Relaxed structures from a DFT study of these cases:
- bis(acetylacetonato)dioxomolybdenum adsorbed on amorphous TiO2 with 4.1 OH per nm²
- the reaction MoO2(acac)2 → MoO2(acac)* + acac* (MoO2(acac)2 = bis(acetylacetonato)dioxomolybdenum) on amorphous TiO2 with 4.1 OH per nm²
- the reaction O-H* + MoO2(acac)2 → O-MoO2(acac)* + Hacac (MoO2(acac)2 = bis(acetylacetonato)dioxomolybdenum) on amorphous TiO2 with 4.1 OH per nm²
- the reaction O-H* + MoO2(acac)2 → O-MoO(OH)(acac)2* (MoO2(acac)2 = bis(acetylacetonato)dioxomolybdenum) on amorphous TiO2 with 4.1 OH per nm²

They can include metastable forms and reference structures, such as a clean host or a free molecule. Learned potentials proposed many of the starting structures, and made any amorphous part.

A slab (H6O75Ti36), relaxed in r2SCAN+rVV10 with the first 47 atoms held:
117
Lattice="13 0 0 -6.5 11.2583 0 0 0 35" pbc="T T F"
O 7.145 3.862 6
O -3.152 5.491 6.403
O 4.19 3.112 6.476
O 3.922 0.177 6.751
Ti 8.773 4.061 6.781
O -2.293 8.465 6.923
O 9.6 2.466 7.042
Ti 5.65 3.967 7.07
Ti -2.344 6.75 7.476
Ti 3.905 1.723 7.724
O 5.365 5.664 7.66
Ti -2.189 10.043 7.885
O -0.652 6.258 7.987
Ti 9.406 1.253 8.396
O 8.118 4.448 8.43
O 4.618 8.38 8.356
O 4.009 11.092 8.418
O 5.609 2.754 8.466
O 7.615 0.843 8.588
O 2.293 1.978 8.579
O -0.467 9.516 8.633
O -3.709 9.711 8.83
Ti 5.281 6.845 9.042
O 4.681 0.531 9.054
O -3.212 6.684 9.059
O 7.301 7.459 9.077
O 1.489 4.777 9.332
O 6.505 10.214 9.358
Ti 4.756 9.804 9.48
Ti 6.247 1.338 9.596
Ti 8.244 5.801 9.605
Ti 0.102 5.889 9.558
Ti -5.104 9.102 9.731
O 9.808 2.031 9.946
O 3.756 6.204 9.909
Ti 1.299 1.832 10.098
Ti 0.307 9.35 10.187
O 2.165 9.78 10.227
O -0.526 1.768 10.281
O 6.402 5.481 10.282
O 0.693 7.411 10.531
Ti 2.87 4.807 10.566
O -1.097 5.112 10.661
O 4.293 3.589 10.766
O 5.373 8.192 10.752
O -0.17 11.157 10.923
O 1.778 0.325 10.963
O 6.782 2.569 11.067
Ti 10.988 1.426 11.198
O 8.905 5.04 11.155
O 1.809 3.078 11.345
O -1.386 8.983 11.264
O 4.387 10.727 11.276
Ti 5.809 4.256 11.445
O -4.386 8.758 11.431
Ti -2.451 4.95 11.838
Ti 2.655 10.143 11.959
O 1.96 5.522 12.097
O 8.76 0.731 12.161
O 10.705 3.056 12.15
Ti 1.51 7.295 12.297
Ti -2.826 8.579 12.328
O 4.688 5.589 12.365
Ti 5.062 7.502 12.359
O 3.123 8.133 12.355
O 0.93 9.362 12.432
O -2.44 6.765 12.528
Ti -0.752 10.435 12.616
Ti 2.142 0.076 12.728
Ti 7.447 1.863 12.689
O -2.698 10.619 12.72
O 6.79 6.979 13.002
O 11.912 1.181 13.092
Ti 1.872 3.378 13.219
O 6.344 3.878 13.307
O 6.249 0.752 13.466
O 5.449 8.975 13.465
O 2.144 1.629 13.596
O -5.593 10.328 13.615
O -2.212 4.751 13.794
Ti -1.455 3.001 13.886
O 0.499 6.9 13.859
O -1.185 9.141 13.934
Ti 5.411 10.795 13.91
O 0.26 3.67 13.954
H 0.259 5.966 13.977
Ti 7.318 8.351 14.015
O 3.47 10.486 14.009
O 8.387 2.611 14.132
O -3.781 8.181 14.062
O 3.256 4.009 14.214
Ti 4.774 4.957 14.193
Ti -2.919 6.44 14.428
O 4.338 6.682 14.669
H 7.071 0.368 15.016
O 8.539 5.626 15.012
Ti 7.494 4.174 15.061
Ti -0.393 8.294 15.301
O 10.785 2.408 15.386
O 1.385 8.871 15.398
O 7.86 0.342 15.587
O -1.628 6.867 15.553
Ti 2.695 10.05 15.624
O 5.892 4.718 15.655
O 6.722 8.125 15.708
O 5.778 11.096 15.659
Ti 9.055 1.876 15.8
Ti 5.013 7.545 16.149
H 6.238 10.379 16.123
O 3.989 8.981 16.405
O 8.171 3.211 16.538
O 9.824 0.339 16.817
H 10.796 0.326 16.842
O -0.894 9.182 16.803
H -1.755 9.064 17.214
O 4.95 6.626 17.697
H 4.484 6.89 18.495

A slab (C5H12MoO79Ti36), relaxed in r2SCAN+rVV10 with the first 47 atoms held:
133
Lattice="13 0 0 -6.5 11.2583 0 0 0 35" pbc="T T F"
O 7.145 3.862 6
O -3.152 5.491 6.403
O 4.19 3.112 6.476
O 3.922 0.177 6.751
Ti 8.773 4.061 6.781
O -2.293 8.465 6.923
O 9.6 2.466 7.042
Ti 5.65 3.967 7.07
Ti -2.344 6.75 7.476
Ti 3.905 1.723 7.724
O 5.365 5.664 7.66
Ti -2.189 10.043 7.885
O -0.652 6.258 7.987
Ti 9.406 1.253 8.396
O 8.118 4.448 8.43
O 4.618 8.38 8.356
O 4.009 11.092 8.418
O 5.609 2.754 8.466
O 7.615 0.843 8.588
O 2.293 1.978 8.579
O -0.467 9.516 8.633
O -3.709 9.711 8.83
Ti 5.281 6.845 9.042
O 4.681 0.531 9.054
O -3.212 6.684 9.059
O 7.301 7.459 9.077
O 1.489 4.777 9.332
O 6.505 10.214 9.358
Ti 4.756 9.804 9.48
Ti 6.247 1.338 9.596
Ti 8.244 5.801 9.605
Ti 0.102 5.889 9.558
Ti -5.104 9.102 9.731
O 9.808 2.031 9.946
O 3.756 6.204 9.909
Ti 1.299 1.832 10.098
Ti 0.307 9.35 10.187
O 2.165 9.78 10.227
O -0.526 1.768 10.281
O 6.402 5.481 10.282
O 0.693 7.411 10.531
Ti 2.87 4.807 10.566
O -1.097 5.112 10.661
O 4.293 3.589 10.766
O 5.373 8.192 10.752
O -0.17 11.157 10.923
O 1.778 0.325 10.963
O 6.791 2.588 11.055
Ti 10.992 1.415 11.196
O 8.878 5.027 11.152
O 1.81 3.08 11.349
O 4.38 10.716 11.276
Ti 5.805 4.265 11.444
O -4.447 8.735 11.431
O -1.35 8.975 11.354
Ti -2.466 4.933 11.811
Ti 2.666 10.145 11.974
O 10.695 3.051 12.124
O 1.982 5.526 12.1
O 8.773 0.72 12.154
Ti 1.548 7.31 12.264
Ti -2.894 8.564 12.286
O 4.702 5.619 12.357
Ti 5.103 7.53 12.379
O 3.146 8.146 12.354
O 0.94 9.337 12.437
O -2.468 6.768 12.473
Ti 2.179 0.105 12.745
Ti 7.464 1.865 12.655
Ti -0.736 10.403 12.67
O -2.685 10.536 12.779
O 6.827 7.025 12.995
O 11.921 1.194 13.074
Ti 1.908 3.401 13.22
O 6.315 3.905 13.315
O 6.234 0.791 13.427
O 5.498 9.033 13.452
O 2.233 1.663 13.616
O -5.515 10.371 13.638
O -2.184 4.763 13.735
Ti -1.421 2.997 13.839
O 0.468 6.846 13.798
O 0.295 3.694 13.935
H 0.195 5.914 13.865
O -3.725 8.213 14.033
Ti 7.357 8.423 13.991
Ti 5.303 10.827 13.972
O 8.398 2.653 14.066
O 3.493 10.546 14.111
O 3.266 4.075 14.243
Ti 4.792 5.003 14.183
O -0.956 9.364 14.256
Ti -2.923 6.427 14.372
O 4.41 6.755 14.634
H 7.146 0.371 14.856
Ti 7.503 4.179 15.027
O 8.544 5.625 14.993
O 10.795 2.474 15.329
Ti -0.208 8.107 15.251
O 1.55 8.734 15.298
O 7.884 0.366 15.493
O -1.619 6.832 15.454
Ti 9.076 1.877 15.746
O 5.902 4.75 15.664
O 6.804 8.169 15.687
O 5.837 11.199 15.684
H 5.447 1.921 15.775
Ti 2.641 10.016 15.901
Ti 5.088 7.597 16.124
H 6.283 10.479 16.152
O 4.11 9.054 16.44
O 8.15 3.2 16.489
H 3.998 2.55 16.565
H 10.896 0.476 16.702
C 4.959 2.072 16.745
O 9.923 0.497 16.795
H 2.757 0.543 16.944
O -0.348 8.36 17.121
H 5.612 2.711 17.336
C 3.615 0.07 17.4
C 4.813 0.744 17.39
H -4.616 8.879 17.424
H 5.435 5.704 17.512
O 5.072 6.595 17.618
O 1.645 9.981 17.636
O 5.915 0.292 17.941
C -3.058 10.125 18.118
C -4.415 9.53 18.282
Mo 0.017 9.697 18.288
H -5.189 10.297 18.309
O -2.087 9.519 18.649
H -4.452 8.918 19.18
O 0.308 9.2 19.862

A slab (C5H12MoO79Ti36), relaxed in r2SCAN+rVV10 with the first 47 atoms held:
133
Lattice="13 0 0 -6.5 11.2583 0 0 0 35" pbc="T T F"
O 7.145 3.862 6
O -3.152 5.491 6.403
O 4.19 3.112 6.476
O 3.922 0.177 6.751
Ti 8.773 4.061 6.781
O -2.293 8.465 6.923
O 9.6 2.466 7.042
Ti 5.65 3.967 7.07
Ti -2.344 6.75 7.476
Ti 3.905 1.723 7.724
O 5.365 5.664 7.66
Ti -2.189 10.043 7.885
O -0.652 6.258 7.987
Ti 9.406 1.253 8.396
O 8.118 4.448 8.43
O 4.618 8.38 8.356
O 4.009 11.092 8.418
O 5.609 2.754 8.466
O 7.615 0.843 8.588
O 2.293 1.978 8.579
O -0.467 9.516 8.633
O -3.709 9.711 8.83
Ti 5.281 6.845 9.042
O 4.681 0.531 9.054
O -3.212 6.684 9.059
O 7.301 7.459 9.077
O 1.489 4.777 9.332
O 6.505 10.214 9.358
Ti 4.756 9.804 9.48
Ti 6.247 1.338 9.596
Ti 8.244 5.801 9.605
Ti 0.102 5.889 9.558
Ti -5.104 9.102 9.731
O 9.808 2.031 9.946
O 3.756 6.204 9.909
Ti 1.299 1.832 10.098
Ti 0.307 9.35 10.187
O 2.165 9.78 10.227
O -0.526 1.768 10.281
O 6.402 5.481 10.282
O 0.693 7.411 10.531
Ti 2.87 4.807 10.566
O -1.097 5.112 10.661
O 4.293 3.589 10.766
O 5.373 8.192 10.752
O -0.17 11.157 10.923
O 1.778 0.325 10.963
O 6.779 2.564 11.065
Ti 10.991 1.418 11.202
O 8.897 5.035 11.154
O -1.399 8.985 11.236
O 1.806 3.084 11.344
O 4.372 10.718 11.282
Ti 5.812 4.258 11.438
O -4.387 8.763 11.43
Ti -2.456 4.949 11.834
Ti 2.655 10.116 11.962
O 10.693 3.056 12.142
O 1.977 5.524 12.101
O 8.762 0.708 12.159
Ti 1.512 7.299 12.291
Ti -2.823 8.575 12.318
O 4.717 5.597 12.374
Ti 5.094 7.522 12.376
O 3.122 8.146 12.382
O 0.914 9.351 12.411
O -2.455 6.761 12.523
Ti -0.767 10.445 12.593
Ti 2.142 0.098 12.74
Ti 7.454 1.831 12.672
O -2.693 10.627 12.718
O 6.817 7.045 12.973
O 11.891 1.179 13.089
Ti 1.881 3.401 13.21
O 6.367 3.887 13.301
O 6.261 0.729 13.477
O 5.437 9.021 13.478
O 2.175 1.662 13.608
O -5.553 10.356 13.643
O -2.206 4.755 13.786
O 0.444 6.86 13.805
Ti -1.443 2.985 13.863
O 0.27 3.687 13.94
H 0.198 5.926 13.913
O -1.198 9.094 13.875
Ti 7.347 8.424 14.001
Ti 5.267 10.809 13.993
O 8.374 2.543 14.133
O -3.768 8.172 14.06
O 3.272 4.045 14.209
Ti 4.819 4.934 14.187
O 3.44 10.574 14.191
Ti -2.93 6.432 14.428
O 4.469 6.669 14.689
H 7.072 0.369 15.014
Ti 7.531 4.111 15.05
O 8.527 5.598 14.999
Ti -0.389 8.257 15.211
O 1.423 8.755 15.287
O 10.787 2.411 15.353
O -1.629 6.881 15.556
O 7.738 0.32 15.727
O 5.897 4.551 15.686
O 6.791 8.161 15.697
O 5.808 11.152 15.706
Ti 9.086 1.805 15.8
H 3.427 2.073 15.882
Ti 2.622 9.93 15.914
H 6.397 10.513 16.129
Ti 5.114 7.543 16.162
O 8.241 3.185 16.53
O 4.033 8.931 16.478
O -0.765 9.374 16.644
H 10.885 0.363 16.722
O 9.912 0.403 16.827
C 3.437 2.231 16.961
O 5.102 0.593 17.123
H 3.249 3.278 17.186
H 5.532 5.566 17.336
H 2.63 1.62 17.377
C 4.731 1.757 17.524
O 5.167 6.433 17.584
O 1.658 9.861 17.693
Mo 0.029 10.542 17.838
C 5.469 2.538 18.409
O 7.291 1.053 18.532
H 5.08 3.504 18.696
C 6.74 2.172 18.839
H 8.497 3.299 19.142
O -0.584 10.069 19.323
C 7.571 3.081 19.675
H 7.054 4.011 19.902
H 7.839 2.569 20.601

A slab (C10H20MoO81Ti36), relaxed in r2SCAN+rVV10 with the first 47 atoms held:
148
Lattice="13 0 0 -6.5 11.2583 0 0 0 35" pbc="T T F"
O 7.145 3.862 6
O -3.152 5.491 6.403
O 4.19 3.112 6.476
O 3.922 0.177 6.751
Ti 8.773 4.061 6.781
O -2.293 8.465 6.923
O 9.6 2.466 7.042
Ti 5.65 3.967 7.069
Ti -2.344 6.75 7.475
Ti 3.905 1.723 7.724
O 5.365 5.664 7.66
Ti -2.189 10.043 7.885
O -0.652 6.258 7.987
Ti 9.406 1.253 8.396
O 8.118 4.448 8.43
O 4.618 8.38 8.356
O 4.009 11.092 8.418
O 5.609 2.754 8.466
O 7.615 0.843 8.588
O 2.293 1.978 8.579
O -0.467 9.516 8.633
O -3.709 9.711 8.83
Ti 5.281 6.845 9.042
O 4.681 0.531 9.054
O -3.212 6.684 9.059
O 7.301 7.459 9.077
O 1.489 4.777 9.332
O 6.505 10.214 9.357
Ti 4.756 9.804 9.48
Ti 6.247 1.338 9.596
Ti 8.244 5.801 9.605
Ti 0.101 5.889 9.558
Ti -5.105 9.102 9.731
O 9.809 2.031 9.945
O 3.756 6.204 9.909
Ti 1.299 1.832 10.098
Ti 0.307 9.35 10.187
O 2.165 9.78 10.227
O -0.526 1.768 10.281
O 6.402 5.481 10.282
O 0.693 7.411 10.531
Ti 2.87 4.807 10.566
O -1.097 5.112 10.661
O 4.293 3.589 10.766
O 5.373 8.192 10.752
O -0.17 11.157 10.923
O 1.778 0.325 10.963
O 6.78 2.579 11.081
Ti 10.988 1.444 11.198
O 8.917 5.056 11.152
O 1.803 3.076 11.348
O -1.36 8.948 11.345
O 4.412 10.739 11.267
Ti 5.799 4.252 11.442
O -4.454 8.735 11.446
Ti -2.447 4.975 11.863
Ti 2.696 10.113 11.942
O 8.799 0.695 12.14
O 1.981 5.494 12.104
O 10.689 3.077 12.165
O 4.687 5.609 12.345
Ti 1.544 7.302 12.268
O 3.166 8.138 12.345
Ti -2.884 8.558 12.294
Ti 5.078 7.515 12.36
O 0.98 9.309 12.414
Ti 7.428 1.74 12.639
O -2.484 6.771 12.585
Ti 2.226 0.132 12.728
Ti -0.703 10.278 12.759
O -2.69 10.507 12.814
O 6.832 7.014 12.952
O 11.955 1.229 13.074
Ti 1.903 3.436 13.223
O 6.2 3.861 13.356
O 5.542 9.053 13.364
O 6.261 0.68 13.499
O 2.321 1.694 13.584
O -5.523 10.428 13.627
O -2.127 4.79 13.816
O 0.538 6.9 13.79
Ti -1.456 3.054 13.889
H 0.286 5.973 13.926
Ti 7.338 8.417 13.904
Ti 5.467 10.854 13.86
O 0.306 3.632 13.994
O 3.54 10.502 13.981
O 8.309 2.537 14.093
O -3.767 8.237 14.052
Ti 4.758 5.026 14.177
O -0.907 9.217 14.192
O 3.207 4.146 14.297
Ti -2.971 6.489 14.508
O 8.475 5.417 14.632
O 4.495 6.853 14.553
H 7.147 0.272 14.979
Ti 7.389 4.112 14.984
O 1.598 8.899 15.349
H -2.193 10.992 15.304
O 10.754 2.452 15.377
O -1.536 6.839 15.441
Ti -0.112 8.083 15.513
O 7.906 0.292 15.594
Ti 2.836 10.078 15.618
O 5.726 11.101 15.64
O 5.852 4.87 15.673
O 6.789 8.166 15.656
Ti 9.02 1.885 15.764
H 3.95 1.297 16.101
H 5.772 10.255 16.122
Ti 4.971 7.415 16.223
C 4.093 0.228 16.253
O 4.19 8.984 16.418
O 8.094 3.192 16.502
O 1.007 6.606 16.511
O -3.894 6.979 16.507
H -0.93 4.607 16.748
O 9.859 0.407 16.839
H 10.827 0.475 16.791
O -3.62 9.556 16.845
H 4.968 0.051 16.887
C -3.605 10.86 16.869
O -0.692 8.914 17.019
O 3.73 6.354 17.193
H -1.649 8.901 17.164
C 0.864 5.625 17.279
C 1.891 0.36 17.432
H 1.983 1.437 17.406
Mo 8.111 8.078 17.39
C -0.509 5.121 17.618
O 6.358 7.107 17.732
C 3.305 5.302 17.808
H -1.174 5.959 17.828
H 5.182 4.305 17.864
C 1.972 4.943 17.861
O 6.991 9.804 17.952
C -5.765 11.052 17.981
H -0.449 1.571 18.051
H 1.739 4.073 18.461
H -0.491 4.432 18.46
C 4.337 4.491 18.53
C -0.281 0.668 18.64
H 6.183 6.799 18.625
H 11.785 0.129 18.789
H 3.934 3.549 18.897
O -4.466 7.787 18.996
H 4.706 5.059 19.39
H 0.1 0.978 19.618

A slab (C10H20MoO81Ti36), relaxed in r2SCAN+rVV10 with the first 47 atoms held:
148
Lattice="13 0 0 -6.5 11.2583 0 0 0 35" pbc="T T F"
O 7.145 3.862 6
O -3.152 5.491 6.403
O 4.19 3.112 6.476
O 3.922 0.177 6.751
Ti 8.773 4.061 6.781
O -2.293 8.465 6.923
O 9.6 2.466 7.042
Ti 5.65 3.967 7.069
Ti -2.344 6.75 7.476
Ti 3.905 1.723 7.724
O 5.365 5.664 7.66
Ti -2.189 10.043 7.885
O -0.652 6.258 7.987
Ti 9.406 1.253 8.396
O 8.118 4.448 8.43
O 4.618 8.38 8.356
O 4.009 11.092 8.418
O 5.609 2.754 8.466
O 7.615 0.843 8.588
O 2.293 1.978 8.579
O -0.467 9.516 8.633
O -3.709 9.711 8.83
Ti 5.281 6.845 9.042
O 4.681 0.531 9.054
O -3.212 6.684 9.059
O 7.301 7.459 9.077
O 1.489 4.777 9.332
O 6.505 10.214 9.358
Ti 4.756 9.804 9.48
Ti 6.247 1.338 9.596
Ti 8.244 5.801 9.605
Ti 0.102 5.889 9.558
Ti -5.104 9.102 9.731
O 9.808 2.031 9.945
O 3.756 6.204 9.909
Ti 1.299 1.832 10.098
Ti 0.307 9.35 10.187
O 2.165 9.78 10.227
O -0.526 1.768 10.281
O 6.402 5.481 10.282
O 0.693 7.411 10.531
Ti 2.87 4.807 10.566
O -1.097 5.112 10.661
O 4.293 3.589 10.766
O 5.373 8.192 10.752
O -0.17 11.157 10.923
O 1.778 0.325 10.963
O 6.78 2.578 11.081
Ti 10.987 1.444 11.198
O 8.916 5.057 11.153
O 1.804 3.076 11.347
O -1.361 8.949 11.343
O 4.411 10.739 11.267
Ti 5.8 4.252 11.443
O -4.452 8.735 11.445
Ti -2.448 4.976 11.862
Ti 2.696 10.114 11.942
O 8.798 0.696 12.139
O 1.981 5.495 12.103
O 10.688 3.077 12.163
O 4.688 5.609 12.346
Ti 1.544 7.303 12.268
O 3.166 8.139 12.345
Ti -2.883 8.559 12.294
Ti 5.078 7.515 12.36
O 0.98 9.309 12.413
Ti 7.429 1.742 12.641
O -2.483 6.772 12.585
Ti 2.226 0.133 12.728
Ti -0.703 10.279 12.758
O -2.69 10.509 12.812
O 6.832 7.015 12.953
O 11.955 1.231 13.072
Ti 1.903 3.437 13.223
O 6.202 3.861 13.356
O 5.541 9.053 13.362
O 6.262 0.68 13.5
O 2.319 1.696 13.584
O -5.524 10.429 13.624
O -2.132 4.789 13.815
O 0.538 6.9 13.791
Ti -1.456 3.055 13.888
H 0.293 5.972 13.93
Ti 7.337 8.419 13.904
Ti 5.465 10.855 13.858
O 0.305 3.637 13.991
O 3.539 10.505 13.982
O 8.311 2.538 14.095
O -3.768 8.238 14.052
Ti 4.759 5.026 14.178
O -0.912 9.213 14.187
O 3.208 4.147 14.296
Ti -2.972 6.489 14.507
O 8.473 5.422 14.638
O 4.499 6.852 14.553
H 7.147 0.276 14.982
Ti 7.391 4.112 14.987
O 1.592 8.903 15.348
H -2.215 11.017 15.291
O 10.757 2.452 15.377
O -1.538 6.837 15.441
Ti -0.115 8.084 15.51
O 7.906 0.295 15.598
Ti 2.834 10.08 15.619
O 5.731 11.107 15.637
O 5.851 4.864 15.675
O 6.786 8.176 15.658
Ti 9.024 1.886 15.766
H 3.958 1.311 16.12
H 5.82 10.264 16.119
Ti 4.968 7.419 16.225
C 4.091 0.238 16.252
O 4.182 8.984 16.419
O 8.099 3.193 16.505
O 1.005 6.609 16.511
O -3.897 6.987 16.512
O 9.862 0.407 16.839
H 10.831 0.468 16.788
H -0.931 4.605 16.77
O -3.626 9.567 16.839
H 4.974 0.039 16.868
C -3.605 10.871 16.873
O -0.699 8.916 17.014
O 3.73 6.353 17.193
H -1.656 8.902 17.158
C 0.861 5.633 17.285
H 1.998 1.448 17.435
Mo 8.107 8.09 17.388
C 1.9 0.372 17.45
C -0.513 5.135 17.631
O 6.354 7.117 17.733
C 3.301 5.304 17.812
H -1.178 5.975 17.825
H 5.174 4.297 17.864
C 1.968 4.95 17.868
O 6.984 9.821 17.949
H -0.453 1.582 18.046
C -5.762 11.067 17.991
H 1.733 4.083 18.471
H -0.495 4.46 18.485
C 4.333 4.492 18.534
C -0.277 0.688 18.647
H 6.182 6.81 18.627
H 11.793 0.148 18.81
H 3.927 3.555 18.908
O -4.473 7.809 18.996
H 4.71 5.063 19.388
H 0.112 1.015 19.616

A slab (C10H20MoO81Ti36), relaxed in r2SCAN+rVV10 with the first 47 atoms held:
148
Lattice="13 0 0 -6.5 11.2583 0 0 0 35" pbc="T T F"
O 7.145 3.862 6
O -3.152 5.491 6.403
O 4.19 3.112 6.476
O 3.922 0.177 6.751
Ti 8.773 4.061 6.781
O -2.293 8.465 6.923
O 9.6 2.466 7.042
Ti 5.65 3.967 7.07
Ti -2.344 6.75 7.476
Ti 3.905 1.723 7.724
O 5.365 5.664 7.66
Ti -2.189 10.043 7.885
O -0.652 6.258 7.987
Ti 9.406 1.253 8.396
O 8.118 4.448 8.43
O 4.618 8.38 8.356
O 4.009 11.092 8.418
O 5.609 2.754 8.466
O 7.615 0.843 8.588
O 2.293 1.978 8.579
O -0.467 9.516 8.633
O -3.709 9.711 8.83
Ti 5.281 6.845 9.042
O 4.681 0.531 9.054
O -3.212 6.684 9.059
O 7.301 7.459 9.077
O 1.489 4.777 9.332
O 6.505 10.214 9.358
Ti 4.756 9.804 9.48
Ti 6.247 1.338 9.596
Ti 8.244 5.801 9.605
Ti 0.102 5.889 9.558
Ti -5.104 9.102 9.731
O 9.808 2.031 9.946
O 3.756 6.204 9.909
Ti 1.299 1.832 10.098
Ti 0.307 9.35 10.187
O 2.165 9.78 10.227
O -0.526 1.768 10.281
O 6.402 5.481 10.282
O 0.693 7.411 10.531
Ti 2.87 4.807 10.566
O -1.097 5.112 10.661
O 4.293 3.589 10.766
O 5.373 8.192 10.752
O -0.17 11.157 10.923
O 1.778 0.325 10.963
O 6.777 2.567 11.076
Ti 10.992 1.424 11.201
O 8.894 5.04 11.157
O -1.379 8.944 11.188
O 1.805 3.097 11.327
O 4.392 10.714 11.305
Ti 5.806 4.259 11.442
O -4.374 8.738 11.408
Ti -2.458 4.951 11.833
Ti 2.644 10.116 11.959
O 10.695 3.067 12.14
O 1.944 5.511 12.111
O 8.759 0.728 12.152
Ti 1.48 7.291 12.302
Ti 5.041 7.488 12.35
O 3.098 8.124 12.348
Ti -2.788 8.565 12.277
O 4.67 5.568 12.375
O 0.915 9.369 12.428
O -2.426 6.753 12.526
O -2.667 10.658 12.539
Ti -0.777 10.476 12.574
Ti 7.463 1.85 12.68
Ti 2.142 0.052 12.755
O 6.778 6.982 12.953
O 11.837 1.195 13.094
Ti 1.831 3.412 13.192
O 6.344 3.888 13.32
O -5.733 10.297 13.445
O 6.269 0.738 13.48
O 2.044 1.648 13.517
O 5.347 8.891 13.555
O -2.262 4.749 13.8
O -1.273 9.079 13.784
Ti -1.48 3.006 13.887
O 0.488 6.97 13.875
Ti 5.36 10.77 13.863
O 0.227 3.693 13.959
H 0.248 6.045 14.042
O -3.818 8.15 14.012
Ti 7.289 8.349 13.979
O 3.396 10.466 14.031
O 8.388 2.598 14.14
O 3.244 3.972 14.206
Ti 4.76 4.911 14.195
Ti -2.954 6.452 14.42
O 4.314 6.619 14.701
H 7.077 0.429 14.986
O 8.502 5.62 15.014
Ti 7.479 4.153 15.051
O -3.532 10.744 15.087
Ti -0.574 8.415 15.287
O 10.781 2.449 15.418
O 7.8 0.384 15.644
O -1.654 6.895 15.555
O 1.199 8.944 15.557
Ti 2.614 10.046 15.648
O 5.768 11.135 15.569
O 5.862 4.625 15.695
O 6.734 8.039 15.67
Ti 9.062 1.891 15.806
H -6.363 11.056 16.03
Ti 4.994 7.595 16.088
O 3.885 8.978 16.424
O -1.391 9.584 16.414
O 8.185 3.229 16.551
H 5.86 0.271 16.709
H 10.807 0.294 16.715
O 5.001 0.715 16.724
H 1.555 3.6 16.667
Mo -2.936 10.684 16.677
O 9.834 0.333 16.786
O 2.75 1.408 16.783
H 3.189 4.129 17.039
O -3.462 8.707 17.171
O -5.104 10.694 17.205
C 2.319 3.604 17.444
H 5.414 5.692 17.399
H 8.442 6.218 17.415
O 5.025 6.564 17.577
C 2.731 2.201 17.766
C -4.232 8.197 18.051
H -3.019 6.453 18.232
C -5.677 10.098 18.186
H 5.193 10.195 18.172
H 1.971 4.143 18.324
C 8.926 6.726 18.254
H 12.495 0.496 18.453
C 7.784 8.909 18.731
C 6.034 10.688 18.671
O -2.911 10.856 18.742
C 3.062 1.869 19.094
H 8.454 6.394 19.177
C 3.458 0.61 19.516
H 7.208 8.422 19.504
H 5.918 10.521 19.742
H 2.99 2.651 19.835
H 4.795 0.003 21.045
C 3.76 0.337 20.956
H -3.371 10.774 21.302
H 3.604 1.211 21.583
